Relaxed point defects in Ta5Ge3 (I4/mcm)

Each is one defect in a periodic cell, named by the atoms that it adds and removes. Nearby atoms may have rearranged, and its site needn't be the most stable one. Unless it was free, the lattice is the bulk crystal's, which may come from another functional.

One Ge vacancy (Ge17Ta30), relaxed in r2SCAN:
47
Lattice="0 10.1063 0 -10.1063 0 0 5.0531 -5.0531 7.7395" pbc="T T T"
Ta -4.284 2.804 0.007
Ta -7.302 4.284 0.007
Ta -2.804 5.822 0.007
Ta -5.822 7.302 0.007
Ta -2.205 0.758 0.066
Ta -9.348 2.205 0.066
Ta -0.758 7.901 0.066
Ta -7.901 9.348 0.066
Ta -5.053 0 1.29
Ge -5.053 5.053 1.29
Ta 0 5.053 1.29
Ta -2.205 -0.758 2.514
Ta -7.901 0.758 2.514
Ta -0.758 2.205 2.514
Ta 0.758 7.901 2.514
Ge -6.728 -1.661 2.594
Ge -3.378 1.661 2.594
Ta -5.822 2.804 2.572
Ge 1.661 3.378 2.594
Ta -2.804 4.284 2.572
Ta -7.302 5.822 2.572
Ge -1.661 6.728 2.594
Ta -4.284 7.302 2.572
Ge 0 0 3.735
Ta -5.053 0 3.875
Ge -5.053 5.053 3.893
Ta 0 5.053 3.875
Ta -5.803 -2.804 5.147
Ta -4.304 2.804 5.147
Ta 2.804 4.304 5.147
Ta -2.804 5.803 5.147
Ge 1.687 -3.366 5.16
Ta -0.749 -2.249 5.172
Ge -3.366 -1.687 5.16
Ta 2.249 -0.749 5.172
Ta -2.249 0.749 5.172
Ge 3.366 1.687 5.16
Ta 0.749 2.249 5.172
Ge -1.687 3.366 5.16
Ta -5.053 0 6.444
Ge 0 0 6.426
Ta 0 5.053 6.444
Ge -5.053 5.053 6.585
Ge -1.675 -3.392 7.725
Ge 3.392 -1.675 7.725
Ge -3.392 1.675 7.725
Ge 1.675 3.392 7.725
